Relaxed point defects in GaAl3N4 (Cm)

Each is one defect in a periodic cell, named by the atoms that it adds and removes. Nearby atoms may have rearranged, and its site needn't be the most stable one. Unless it was free, the lattice is the bulk crystal's, which may come from another functional.

N in place of one Ga atom (Al24Ga7N33, charge -1, atomic moments summing to 0.7 μB), loosely relaxed in r2SCAN:
64
Lattice="-8.2795 -1.5627 4.7637 0.5964 -1.5627 9.5342 -5.7185 7.8135 -0.0023" pbc="T T T"
N -4.024 4.653 0.924
N -1.196 -0.068 1.307
Al -6.951 6.171 2.375
Al -4.357 1.536 2.754
Al -4.364 4.657 2.776
N -5.331 -0.023 3.285
N -5.322 3.096 3.276
N -5.31 6.214 3.312
N -2.654 1.546 3.577
N -8.42 3.147 3.628
N -8.393 6.258 3.582
Ga -2.571 -0.004 4.728
Ga -8.295 1.511 4.731
Ga -2.543 3.103 4.734
Ga -8.323 4.696 4.748
Al -5.712 0.009 5.146
Al -11.526 4.692 5.107
Al -5.644 3.122 5.156
Al -5.641 6.234 5.179
N -8.237 -0.962 5.609
N -0.865 -0.012 5.654
N -6.576 1.573 5.69
N -6.591 4.685 5.663
N -6.845 -1.522 5.753
N -3.964 3.102 6.038
N -9.806 4.726 6.044
N -4.027 -0.027 6.052
N -9.705 1.578 6.077
Al -9.469 0.023 7.111
Al -3.875 1.554 7.113
Al -9.591 3.145 7.107
Al -3.886 4.671 7.137
Al -9.568 6.246 7.126
Al -1.198 0.002 7.524
Al -6.931 1.571 7.548
Al -6.872 4.682 7.552
Al -6.952 -1.565 7.655
N -2.207 1.561 8.029
N -7.916 3.13 8.033
N -7.887 6.245 8.006
N -7.868 0.016 8.124
N -5.236 4.564 8.322
N -5.236 -1.583 8.39
N -5.245 1.516 8.386
N -10.957 3.12 8.389
Ga -5.086 -0.016 9.52
Ga -5.138 3.13 9.483
Ga -10.813 4.675 9.527
Al -2.358 -1.573 9.873
Al -2.472 1.556 9.911
Al -8.177 3.113 9.916
Al -8.181 -0.007 9.974
N -3.341 -0.045 10.439
N -9.059 4.706 10.442
N -9.117 1.562 10.459
N -6.491 -0.014 10.84
N -12.24 4.674 10.831
N -6.53 3.079 10.853
Al -6.427 -1.586 11.909
Al -6.417 1.528 11.914
Al -9.508 1.559 12.311
Al -9.491 4.681 12.288
N -10.469 3.137 12.8
N -7.832 -1.417 13.014

N in place of one Ga atom (Al24Ga7N33, charge -3, atomic moments summing to 0.7 μB), loosely relaxed in r2SCAN:
64
Lattice="-8.2795 -1.5627 4.7637 0.5964 -1.5627 9.5342 -5.7185 7.8135 -0.0023" pbc="T T T"
N -3.999 4.686 0.906
N -1.616 -0.161 1.381
Al -7.036 6.141 2.392
Al -4.349 1.554 2.727
Al -4.365 4.685 2.752
N -5.31 0.009 3.244
N -5.306 3.109 3.273
N -5.356 6.2 3.274
N -2.657 1.577 3.579
N -8.385 3.122 3.622
N -8.435 6.219 3.641
Ga -2.524 0.011 4.718
Ga -8.292 1.454 4.732
Ga -8.253 4.653 4.765
Al -5.58 0.029 5.13
Al -11.312 4.672 5.133
Al -5.613 6.249 5.147
Al -5.622 3.126 5.16
N -0.828 -0.007 5.642
N -6.555 1.566 5.677
N -6.54 4.691 5.662
N -11.709 6.261 5.856
N -3.896 0.112 6.034
N -8.58 -1.192 6.078
N -9.717 1.583 6.07
N -3.956 3.141 6.055
N -9.636 4.588 6.051
Al -9.855 6.254 6.952
Al -9.489 0.062 7.117
Al -3.826 1.596 7.129
Al -9.545 3.112 7.133
Al -3.892 4.695 7.17
Al -7.091 -1.541 7.335
Al -1.222 -0.026 7.525
Al -6.898 1.583 7.544
Al -6.922 4.725 7.549
N -2.174 1.584 8.044
N -7.993 6.255 7.958
N -7.858 0.089 8.135
N -7.891 3.122 8.053
N -5.276 4.587 8.314
N -5.331 -1.577 8.422
N -5.218 1.552 8.38
N -10.96 3.122 8.376
Ga -5.142 -0.018 9.485
Ga -10.828 1.558 9.509
Ga -5.124 3.177 9.488
Ga -10.859 4.699 9.505
Al -2.53 -1.563 9.819
Al -2.48 1.566 9.907
Al -8.185 3.115 9.917
Al -8.158 -0.004 9.958
N -3.411 0.007 10.413
N -9.13 4.672 10.434
N -9.116 1.557 10.457
N -6.538 3.056 10.85
N -12.248 4.677 10.846
N -6.5 -0.008 10.852
Al -6.444 -1.58 11.925
Al -6.399 1.517 11.913
Al -9.472 1.554 12.308
Al -9.508 4.677 12.291
N -10.446 3.108 12.786
N -7.852 -1.456 13.024

N in place of one Ga atom (Al24Ga7N33, charge -5, atomic moments summing to 0.7 μB), loosely relaxed in r2SCAN:
64
Lattice="-8.2795 -1.5627 4.7637 0.5964 -1.5627 9.5342 -5.7185 7.8135 -0.0023" pbc="T T T"
N -3.98 4.705 0.89
N -0.275 -0.014 1.4
N -2.457 -0.018 1.824
Al -1.229 1.378 2.259
Al -6.948 6.414 2.275
Al -6.971 3.135 2.365
Al -4.188 1.468 2.666
Al -4.367 4.655 2.746
Al -9.917 6.335 2.678
N -5.276 0.009 3.233
N -5.277 3.069 3.249
N -5.275 6.139 3.365
N -8.36 3.123 3.626
N -2.604 1.645 3.688
N -8.347 6.17 3.723
Ga -2.503 0.014 4.713
Ga -8.273 1.461 4.717
Ga -8.228 4.639 4.789
Al -5.557 0.019 5.115
Al -5.587 3.118 5.137
Al -11.289 4.692 5.121
Al -5.623 6.224 5.17
N -0.811 -0.01 5.662
N -6.533 1.56 5.657
N -6.526 4.654 5.689
N -11.708 6.265 5.863
N -3.887 0.107 6.053
N -9.697 1.501 6.058
N -3.934 3.168 6.068
N -9.634 4.563 6.076
Al -9.834 6.248 6.966
Al -3.817 1.614 7.124
Al -9.548 3.049 7.124
Al -7.096 -1.566 7.375
Al -1.195 -0.025 7.539
Al -6.912 1.577 7.519
Al -6.905 4.714 7.555
N -2.152 1.602 8.028
N -7.886 3.115 8.031
N -7.98 6.252 7.967
N -7.835 0.092 8.124
N -5.234 1.6 8.342
N -10.964 3.089 8.34
N -5.251 4.591 8.275
N -5.315 -1.562 8.425
Ga -5.213 0.04 9.45
Ga -10.795 1.59 9.539
Ga -5.119 3.225 9.489
Ga -10.942 4.664 9.457
Al -2.716 -1.566 9.807
Al -8.172 0.005 9.934
Al -2.477 1.569 9.889
Al -8.178 3.123 9.9
N -3.523 0.106 10.319
N -9.252 4.576 10.323
N -9.081 1.571 10.473
N -6.527 0.029 10.845
N -6.53 3.152 10.848
N -12.259 4.697 10.857
Al -6.406 -1.553 11.911
Al -12.122 3.166 11.939
Al -9.444 1.586 12.31
N -10.387 3.154 12.78
N -7.817 -1.444 13.011

N in place of one Al atom (Al23Ga8N33, charge +2), loosely relaxed in r2SCAN:
64
Lattice="-8.2795 -1.5627 4.7637 0.5964 -1.5627 9.5342 -5.7185 7.8135 -0.0023" pbc="T T T"
Al -3.043 3.148 0.42
N -3.955 4.721 0.928
N -1.45 0.019 1.282
Al -1.291 1.562 2.39
Al -6.995 3.122 2.384
Al -6.986 6.268 2.357
Al -4.371 1.555 2.8
Al -4.369 4.681 2.778
N -5.315 -0.014 3.322
N -5.318 3.119 3.29
N -5.284 6.276 3.276
N -8.393 6.247 3.612
N -2.69 1.52 3.684
N -8.407 3.144 3.681
Ga -2.517 -0.068 4.774
Ga -8.268 1.551 4.772
Ga -8.228 4.739 4.763
Al -5.59 6.251 5.149
Al -5.652 -0.057 5.179
Al -5.609 3.099 5.161
Al -11.372 4.743 5.172
N -0.821 -0.016 5.683
N -6.519 1.528 5.696
N -6.527 4.685 5.673
N -12.323 6.25 5.654
N -9.672 1.617 6.125
N -3.96 3.057 6.118
N -3.954 -0.285 6.285
N -9.673 4.963 6.277
Al -3.847 4.672 7.138
N -3.843 -1.56 7.157
Al -3.841 1.53 7.224
Al -9.56 3.152 7.222
Al -6.912 -1.56 7.477
Al -1.253 0.036 7.493
Al -6.926 1.556 7.544
Al -6.973 4.651 7.485
N -2.44 -1.563 7.903
N -7.855 -0.023 8.047
N -2.165 1.561 8.074
N -7.882 3.12 8.063
N -4.996 -1.561 8.177
N -5.25 1.577 8.418
N -10.971 3.099 8.416
N -5.298 4.716 8.363
Ga 0.569 -1.555 9.508
Ga -5.061 0.038 9.521
Ga -5.109 3.159 9.529
Ga -10.775 4.652 9.498
Ga -10.816 1.536 9.557
Al -2.539 -1.558 9.943
Al -8.168 -0.01 9.924
Al -8.158 3.113 9.949
N -3.383 0.018 10.474
N -9.086 1.551 10.473
N -9.105 4.677 10.455
N -6.496 -0.029 10.834
N -12.201 4.693 10.819
N -6.505 3.128 10.872
Al -6.402 -1.576 11.914
Al -9.486 1.566 12.323
Al -9.492 4.681 12.308
N -10.442 3.126 12.846
N -7.857 -1.568 13.139

N in place of one Al atom (Al23Ga8N33, charge -2), loosely relaxed in r2SCAN:
64
Lattice="-8.2795 -1.5627 4.7637 0.5964 -1.5627 9.5342 -5.7185 7.8135 -0.0023" pbc="T T T"
Al -3.047 3.124 0.422
N -3.943 4.658 0.932
N -1.477 0.049 1.296
Al -6.992 6.279 2.334
Al -1.298 1.569 2.382
Al -4.405 1.564 2.756
Al -4.414 4.748 2.842
N -5.278 6.316 2.768
N -5.379 -0.014 3.215
N -5.339 3.122 3.272
N -2.716 1.569 3.617
N -8.391 6.277 3.618
N -8.387 3.162 3.662
Ga -8.259 -1.551 4.817
Ga -2.47 0.006 4.797
Ga -8.238 1.585 4.77
Ga -8.186 4.765 4.784
Al -5.603 0.05 5.117
Al -5.507 3.228 5.169
Al -11.344 4.695 5.196
N -5.227 5.382 5.181
N -6.492 -1.487 5.634
N -6.506 1.618 5.673
N -0.907 0.19 5.78
N -6.476 4.688 5.819
N -3.975 -0.007 6.091
N -9.665 1.575 6.104
N -9.659 4.698 6.097
N -3.903 3.064 6.154
Al -3.859 -1.558 7.15
Al -9.566 3.138 7.146
Al -3.821 1.523 7.177
Al -3.827 4.601 7.221
Al -6.938 -1.537 7.491
Al -1.221 0.018 7.542
Al -6.915 1.599 7.524
Al -6.906 4.729 7.621
N -7.885 0.041 8.032
N -2.191 -1.547 8.075
N -2.164 1.571 8.108
N -7.886 3.155 8.051
N -5.267 -1.565 8.415
N -5.245 1.573 8.413
N -10.96 3.118 8.4
N -5.227 4.68 8.473
Ga -5.144 0.006 9.534
Ga -10.825 1.551 9.537
Ga -10.922 4.662 9.538
Ga -5.091 3.12 9.61
Al -2.518 -1.541 9.93
Al -8.213 0.003 9.925
Al -8.213 3.142 9.924
N -3.423 0.016 10.45
N -9.114 1.604 10.46
N -9.164 4.7 10.453
N -6.584 3.107 10.848
N -6.553 -0.005 10.857
N -12.364 4.508 10.88
Al -6.547 -1.618 11.845
Al -6.42 1.564 11.915
Al -9.481 1.558 12.324
Al -9.493 4.69 12.317
N -10.426 3.118 12.851
N -7.827 -1.556 13.197

N in place of one Al atom (Al23Ga8N33, charge -4), loosely relaxed in r2SCAN:
64
Lattice="-8.2795 -1.5627 4.7637 0.5964 -1.5627 9.5342 -5.7185 7.8135 -0.0023" pbc="T T T"
Al -3.027 3.131 0.411
N -3.985 4.64 0.904
N -1.438 0.041 1.316
Al -7.013 3.15 2.404
Al -6.952 6.278 2.392
Al -4.385 1.595 2.778
Al -4.362 4.748 2.765
N -5.254 6.297 2.983
N -5.338 0.019 3.241
N -5.317 3.174 3.294
N -8.482 3.091 3.53
N -2.69 1.578 3.593
N -8.422 6.277 3.597
Ga -8.401 4.684 4.693
Ga -8.266 -1.528 4.783
Ga -2.465 0.005 4.775
Ga -8.158 1.671 4.8
Al -5.585 -0.001 5.133
Al -5.549 3.434 5.224
Al -11.42 4.684 5.155
N -6.535 -1.518 5.641
N -6.448 1.501 5.686
N -0.918 0.259 5.754
N -7.189 3.971 5.812
N -5.242 5.368 5.941
N -3.949 -0.031 6.071
N -9.644 1.595 6.092
N -3.86 3.038 6.113
N -9.817 4.726 6.083
Al -9.549 0.03 7.134
Al -3.838 1.513 7.136
Al -9.423 3.194 7.113
Al -3.908 4.633 7.147
Al -9.549 6.242 7.119
Al -6.718 4.827 7.343
Al -6.925 -1.542 7.51
Al -1.19 0.034 7.515
Al -6.913 1.631 7.502
N -2.139 -1.548 8.021
N -7.87 0.038 8.033
N -2.198 1.548 8.096
N -7.854 3.125 8.161
N -5.227 -1.53 8.39
N -5.237 1.572 8.399
N -10.93 3.134 8.358
N -5.203 4.671 8.53
Ga -5.111 0.017 9.524
Ga -10.807 1.57 9.497
Ga -10.898 4.683 9.496
Ga -5.136 3.11 9.583
Al -2.466 -1.556 9.897
Al -8.188 0.042 9.918
Al -8.187 3.16 9.95
N -9.118 1.623 10.434
N -9.138 4.725 10.436
N -3.389 0.01 10.453
N -6.512 0.034 10.854
N -6.557 3.131 10.896
N -12.172 4.654 10.927
Al -6.471 -1.559 11.885
Al -9.554 1.53 12.259
Al -9.528 4.696 12.278
N -10.454 3.111 12.821
N -7.807 -1.527 13.186

N in place of one Al atom (Al23Ga8N33, charge -6), loosely relaxed in r2SCAN:
64
Lattice="-8.2795 -1.5627 4.7637 0.5964 -1.5627 9.5342 -5.7185 7.8135 -0.0023" pbc="T T T"
Ga -5.694 7.671 0.234
Al -3.029 3.106 0.462
N -3.878 4.626 0.981
N -1.607 0.262 1.234
N -5.659 6.283 1.838
Al -7.467 6.262 2.037
Al -4.362 1.651 2.821
Al -4.554 4.955 2.827
N -5.356 3.191 3.309
N -5.27 0.155 3.4
N -8.523 6.246 3.633
N -2.688 1.584 3.658
N -8.396 3.065 3.671
Ga -2.487 -0.041 4.78
Ga -8.231 1.516 4.808
Ga -2.563 3.12 4.802
Ga -8.223 4.717 4.773
Al -5.548 0.039 5.221
Al -5.641 3.187 5.201
Al -11.304 4.66 5.244
N -6.395 -1.511 5.683
N -6.518 1.547 5.742
N -0.952 0.152 5.805
N -6.692 4.496 5.79
N -3.928 0.035 6.141
N -9.643 1.592 6.124
N -3.971 3.123 6.143
N -9.665 4.7 6.146
Al -3.83 -1.542 7.157
Al -9.575 0.038 7.177
Al -3.83 1.562 7.216
Al -9.543 3.141 7.176
Al -7.076 -1.797 7.578
Al -1.169 -0.046 7.567
Al -6.905 1.555 7.589
Al -6.924 4.668 7.552
N -7.884 6.237 8.049
N -7.892 -0.023 8.069
N -2.161 1.51 8.142
N -7.89 3.088 8.077
N -5.121 -1.476 8.438
N -10.846 3.065 8.449
N -5.248 4.685 8.41
N -5.235 1.625 8.457
N -12.962 4.713 8.839
Ga -5.152 0.041 9.548
Ga -11.258 4.698 9.459
Ga -5.108 3.269 9.774
Al -2.587 -1.494 9.879
Al -8.295 3.048 9.898
Al -8.203 -0.088 9.965
N -3.465 0.058 10.503
N -9.163 1.51 10.507
N -8.812 4.688 10.559
N -6.714 2.882 10.789
N -6.544 -0.066 10.904
N -11.519 4.665 11.324
Al -6.435 1.514 11.937
Al -6.351 -1.577 12.019
Al -12.073 3.09 12.016
Al -9.748 4.683 12.216
Al -9.47 1.484 12.365
N -10.395 2.97 12.951
N -7.773 -1.615 13.232

N in place of one Al atom (Al23Ga8N33, charge +1, atomic moments summing to 0.7 μB), loosely relaxed in r2SCAN:
64
Lattice="-8.2795 -1.5627 4.7637 0.5964 -1.5627 9.5342 -5.7185 7.8135 -0.0023" pbc="T T T"
Al -3.047 3.129 0.405
N -3.963 4.694 0.932
N -1.394 0.018 1.374
Al -7 3.124 2.382
Al -6.987 6.255 2.386
Al -4.369 1.553 2.788
Al -4.366 4.678 2.781
N -5.308 -0.013 3.3
N -5.321 3.117 3.29
N -5.298 6.255 3.291
N -8.4 6.245 3.628
N -2.699 1.521 3.693
N -8.409 3.159 3.684
Ga -2.55 -0.072 4.805
Ga -8.262 1.573 4.783
Ga -8.258 4.749 4.8
Al -5.712 -0.049 5.142
Al -11.432 4.731 5.133
Al -5.617 3.107 5.167
Al -5.606 6.252 5.163
N -12.362 6.247 5.633
N -0.832 -0.008 5.7
N -6.529 1.546 5.701
N -6.537 4.685 5.696
N -9.68 1.622 6.125
N -3.959 3.049 6.107
N -4.074 -0.292 6.228
N -9.792 4.972 6.224
N -9.82 6.246 7.013
Al -3.821 4.662 7.124
Al -9.57 0.013 7.179
Al -3.847 1.497 7.201
Al -9.567 3.185 7.202
Al -6.986 -1.56 7.452
Al -6.931 1.568 7.546
Al -1.183 -0.004 7.558
Al -6.899 4.692 7.554
N -5.116 -1.565 8.104
N -7.869 -0.001 8.058
N -2.161 1.548 8.056
N -7.879 3.14 8.05
N -1.945 -1.564 8.172
N -5.249 1.561 8.41
N -10.966 3.104 8.415
N -5.2 4.664 8.383
Ga 0.524 -1.557 9.482
Ga -5.055 0.001 9.486
Ga -5.099 3.125 9.537
Ga -10.774 4.685 9.469
Ga -10.815 1.54 9.554
Al -2.432 -1.558 9.947
Al -8.173 -0.011 9.929
Al -8.166 3.131 9.935
N -9.102 4.699 10.445
N -3.379 -0.004 10.465
N -9.083 1.559 10.469
N -6.489 -0.024 10.82
N -12.2 4.694 10.811
N -6.514 3.13 10.869
Al -6.378 -1.568 11.9
Al -9.485 1.559 12.32
Al -9.485 4.683 12.297
N -10.431 3.123 12.822
N -7.765 -1.521 13.156

N in place of one Al atom (Al23Ga8N33, charge -1, atomic moments summing to 0.7 μB), loosely relaxed in r2SCAN:
64
Lattice="-8.2795 -1.5627 4.7637 0.5964 -1.5627 9.5342 -5.7185 7.8135 -0.0023" pbc="T T T"
Al -3.057 3.136 0.422
N -3.959 4.682 0.939
N -1.46 0.033 1.306
Al -1.301 1.569 2.384
Al -6.99 6.279 2.357
Al -4.408 1.553 2.753
Al -4.403 4.738 2.83
N -5.301 6.304 2.971
N -5.405 -0.026 3.213
N -5.335 3.121 3.274
N -2.722 1.566 3.617
N -8.399 6.284 3.618
N -8.379 3.161 3.659
Ga -8.265 -1.545 4.809
Ga -2.476 0.013 4.799
Ga -8.26 1.582 4.77
Ga -8.195 4.767 4.751
Al -5.622 0.025 5.125
Al -5.53 3.145 5.152
Al -11.331 4.698 5.191
N -5.146 5.331 5.224
N -6.515 -1.518 5.663
N -6.528 1.605 5.675
N -0.9 0.175 5.776
N -6.395 4.759 5.779
N -3.985 -0.004 6.085
N -9.675 1.576 6.104
N -3.921 3.071 6.135
N -9.633 4.702 6.086
Al -3.855 -1.551 7.145
Al -9.554 3.139 7.14
Al -3.828 1.526 7.171
Al -3.822 4.581 7.237
Al -6.948 -1.541 7.524
Al -1.23 0.029 7.541
Al -6.92 1.592 7.531
Al -6.895 4.753 7.616
N -7.89 0.043 8.034
N -7.867 3.172 8.035
N -2.188 -1.54 8.071
N -2.171 1.586 8.103
N -5.261 -1.56 8.41
N -5.247 1.575 8.411
N -10.955 3.119 8.393
N -5.223 4.686 8.464
Ga -5.137 0.008 9.532
Ga -10.819 1.55 9.529
Ga -10.894 4.67 9.509
Ga -5.1 3.117 9.593
Al -2.507 -1.539 9.932
Al -8.217 0.003 9.921
Al -8.202 3.15 9.92
N -3.417 0.018 10.45
N -9.108 1.609 10.454
N -9.167 4.704 10.45
N -12.424 4.491 10.832
N -6.553 -0.003 10.85
N -6.569 3.122 10.854
Al -6.569 -1.599 11.844
Al -6.415 1.564 11.908
Al -9.476 1.563 12.315
Al -9.492 4.698 12.312
N -10.428 3.128 12.84
N -7.836 -1.556 13.197

N in place of one Al atom (Al23Ga8N33, charge -3, atomic moments summing to 0.7 μB), loosely relaxed in r2SCAN:
64
Lattice="-8.2795 -1.5627 4.7637 0.5964 -1.5627 9.5342 -5.7185 7.8135 -0.0023" pbc="T T T"
Al -3.055 3.136 0.414
N -3.975 4.67 0.943
N -1.41 0.061 1.3
Al -7.02 6.284 2.366
Al -4.341 1.599 2.777
Al -4.43 4.754 2.834
N -5.328 6.303 3
N -5.338 3.125 3.242
N -5.295 0.137 3.364
N -8.509 6.283 3.549
N -2.659 1.595 3.603
N -8.417 3.12 3.6
Ga -2.508 -0.018 4.746
Ga -8.334 4.745 4.671
Ga -8.248 -1.541 4.761
Ga -8.256 1.592 4.756
Al -5.539 3.119 5.115
Al -5.585 0.037 5.179
Al -11.358 4.684 5.154
N -5.427 4.938 5.569
N -6.519 -1.517 5.651
N -0.931 0.167 5.736
N -6.537 1.591 5.695
N -6.777 4.588 5.817
N -3.96 -0.009 6.11
N -9.671 1.582 6.095
N -3.894 3.017 6.098
N -9.694 4.693 6.098
Al -4.018 4.742 6.984
Al -3.845 -1.554 7.136
Al -9.539 0.018 7.142
Al -9.58 3.138 7.148
Al -3.802 1.528 7.171
Al -6.953 -1.569 7.518
Al -1.194 0.013 7.506
Al -6.916 1.591 7.54
Al -6.998 4.709 7.641
N -7.865 0.034 8.038
N -2.186 -1.521 8.071
N -2.16 1.547 8.105
N -7.912 3.112 8.073
N -5.251 -1.534 8.375
N -5.233 1.582 8.404
N -10.979 3.136 8.401
N -5.288 4.699 8.424
Ga -5.127 0.007 9.528
Ga -10.8 1.562 9.53
Ga -10.814 4.718 9.499
Ga -5.088 3.148 9.558
Al -2.454 -1.524 9.933
Al -8.207 -0.018 9.93
Al -8.175 3.136 9.943
N -9.022 4.715 10.374
N -3.404 0.016 10.455
N -9.097 1.6 10.454
N -6.537 0.023 10.846
N -6.537 3.122 10.847
N -11.597 4.768 11.169
Al -6.363 -1.502 11.94
Al -6.416 1.577 11.894
Al -9.787 4.704 12.154
Al -9.53 1.559 12.303
N -10.477 3.049 12.859
N -7.792 -1.539 13.161

N in place of one Al atom (Al23Ga8N33, charge -5, atomic moments summing to 0.8 μB), loosely relaxed in r2SCAN:
64
Lattice="-8.2795 -1.5627 4.7637 0.5964 -1.5627 9.5342 -5.7185 7.8135 -0.0023" pbc="T T T"
Ga -5.68 7.748 0.165
Al -3.036 3.102 0.443
N -3.902 4.619 0.971
N -1.568 0.134 1.262
Al -7.286 6.256 2.188
N -5.508 6.274 2.156
Al -1.29 1.562 2.404
Al -7.025 3.118 2.399
Al -4.367 1.634 2.811
Al -4.441 4.879 2.904
N -5.349 3.18 3.315
N -5.296 0.14 3.371
N -2.689 1.573 3.642
N -8.534 6.244 3.6
N -8.402 3.085 3.657
Ga -2.505 -0.039 4.769
Ga -8.234 1.537 4.793
Ga -2.558 3.107 4.796
Ga -8.238 4.72 4.776
Al -5.565 0.033 5.2
Al -5.651 3.179 5.203
Al -11.333 4.664 5.234
N -6.436 -1.508 5.678
N -6.528 1.543 5.734
N -0.963 0.167 5.787
N -6.699 4.496 5.796
N -3.942 0.027 6.123
N -9.649 1.556 6.109
N -3.977 3.122 6.135
N -9.687 4.69 6.139
Al -3.828 -1.543 7.141
Al -3.835 1.559 7.197
Al -9.54 3.117 7.154
Al -3.828 4.654 7.244
Al -1.19 -0.033 7.548
Al -6.918 1.552 7.579
Al -6.932 4.667 7.56
Al -6.985 -1.733 7.658
N -7.887 6.241 8.049
N -7.889 -0.02 8.075
N -2.171 1.522 8.124
N -7.897 3.085 8.08
N -5.147 -1.463 8.403
N -10.875 3.041 8.404
N -5.241 1.615 8.45
N -5.256 4.679 8.464
N -12.939 4.704 8.942
Ga -5.139 0.034 9.55
Ga -11.054 4.691 9.474
Ga -5.091 3.196 9.72
Al -2.568 -1.532 9.887
Al -8.285 3.09 9.905
Al -8.216 -0.061 9.964
N -9.05 4.691 10.426
N -3.44 0.031 10.491
N -9.15 1.544 10.498
N -6.685 2.998 10.812
N -6.546 -0.022 10.892
N -11.631 4.67 11.288
Al -6.385 -1.558 11.99
Al -9.792 4.685 12.19
Al -9.484 1.505 12.355
N -10.424 2.991 12.933
N -7.797 -1.596 13.221

Ga in place of one N atom (Al24Ga9N31, charge +2), loosely relaxed in r2SCAN:
64
Lattice="-8.2795 -1.5627 4.7637 0.5964 -1.5627 9.5342 -5.7185 7.8135 -0.0023" pbc="T T T"
Al -3.028 3.176 0.398
N -3.985 4.704 0.957
N -1.273 -0.011 1.433
Al -7.178 6.076 2.396
Al -4.383 1.552 2.801
Al -4.394 4.652 2.797
N -5.334 -0.01 3.306
N -5.339 3.093 3.294
N -5.529 6.106 3.292
N -2.699 1.565 3.623
N -8.393 3.128 3.638
N -8.484 6.23 3.667
Ga -2.496 0.022 4.697
Ga -8.224 1.598 4.787
Ga -2.555 3.069 4.804
Ga -8.263 4.673 4.775
Al -5.586 0.029 5.189
Al -5.617 3.121 5.175
Al -11.333 4.692 5.209
Al -5.645 6.219 5.187
N -0.808 -0.003 5.687
N -6.527 1.56 5.714
N -6.57 4.667 5.722
N -6.525 -1.549 5.817
N -3.881 0.09 6.023
N -9.665 1.638 6.075
N -3.967 3.141 6.104
N -9.69 4.77 6.192
Al -3.469 -1.408 6.987
Al -9.655 0.139 7.141
Al -3.82 1.601 7.145
Al -7.827 -1.659 7.199
Al -9.562 3.154 7.191
Al -3.84 4.65 7.192
Al -6.912 1.569 7.549
Al -1.129 0.07 7.55
Al -6.888 4.649 7.566
Ga -5.57 -1.619 7.991
N -7.921 0.005 8.038
N -2.013 -1.535 8.105
N -2.151 1.571 8.065
N -7.884 3.123 8.06
N -5.22 1.659 8.393
N -10.976 3.023 8.414
N -5.225 4.685 8.439
Ga -4.962 0.162 9.531
Ga -5.11 3.157 9.577
Ga -10.919 4.511 9.609
Al -8.15 -0.012 9.925
Al -8.215 3.086 9.909
Al -2.434 -1.565 9.957
N -3.298 0.017 10.497
N -9.109 1.53 10.47
N -9.116 4.692 10.457
N -6.457 -0.032 10.798
N -6.579 3.058 10.825
N -12.291 4.638 10.931
Al -6.37 -1.57 11.892
Al -6.399 1.531 11.906
Al -9.483 1.568 12.321
Al -9.54 4.684 12.331
N -10.45 3.117 12.866
N -7.747 -1.505 13.171
Ga -7.689 -3.093 14.177

Ga in place of one N atom (Al24Ga9N31, charge +4), loosely relaxed in r2SCAN:
64
Lattice="-8.2795 -1.5627 4.7637 0.5964 -1.5627 9.5342 -5.7185 7.8135 -0.0023" pbc="T T T"
Al -3.083 3.151 0.421
N -3.999 4.691 0.971
N -1.278 0.008 1.452
Al -1.386 1.7 2.404
Al -7.104 6.14 2.404
Al -4.44 1.596 2.789
Al -4.404 4.693 2.807
N -5.329 0.005 3.316
N -5.38 3.145 3.32
N -5.429 6.204 3.328
N -2.768 1.654 3.633
N -8.436 3.057 3.614
N -8.461 6.248 3.673
Ga -2.601 0.105 4.624
Ga -8.316 4.587 4.638
Ga -8.256 1.574 4.832
Ga -2.601 3.174 4.807
Al -5.644 0.044 5.16
Al -5.668 3.138 5.202
Al -11.369 4.654 5.157
Al -5.647 6.246 5.193
N -6.551 1.567 5.748
N -6.498 -1.558 5.826
N -0.986 -0.075 5.766
N -6.696 4.754 5.768
N -9.709 1.638 6.099
N -4.012 3.118 6.126
N -3.961 -0.1 6.169
N -9.68 4.806 6.177
Al -8.39 6.262 6.454
Al -3.846 1.547 7.186
Al -9.552 3.168 7.193
Al -3.826 4.662 7.172
Al -7.698 -1.566 7.271
Ga -4.987 -1.56 7.318
Al -6.958 1.539 7.591
Al -1.129 0.097 7.679
Al -6.844 4.583 7.671
N -8 0.031 8.095
N -2.184 1.572 8.095
N -7.888 3.106 8.096
N -7.684 6.247 8.143
N -5.258 1.51 8.422
N -10.984 3.186 8.414
N -5.172 4.633 8.459
Ga -5.163 6.236 9.453
Ga -5.114 0.019 9.591
Ga -5.11 3.07 9.59
Ga -10.83 4.646 9.613
Al -8.217 3.085 9.949
Al -2.438 -1.561 9.971
Al -8.255 -0.016 9.962
N -3.389 -0.016 10.478
N -9.165 1.546 10.477
N -9.098 4.703 10.479
N -6.566 -0.053 10.848
N -6.57 3.08 10.864
N -12.271 4.688 10.879
Al -6.392 -1.569 11.939
Al -6.43 1.529 11.909
Al -9.535 1.553 12.312
Al -9.533 4.696 12.326
N -10.442 3.131 12.849
N -7.737 -1.537 13.229
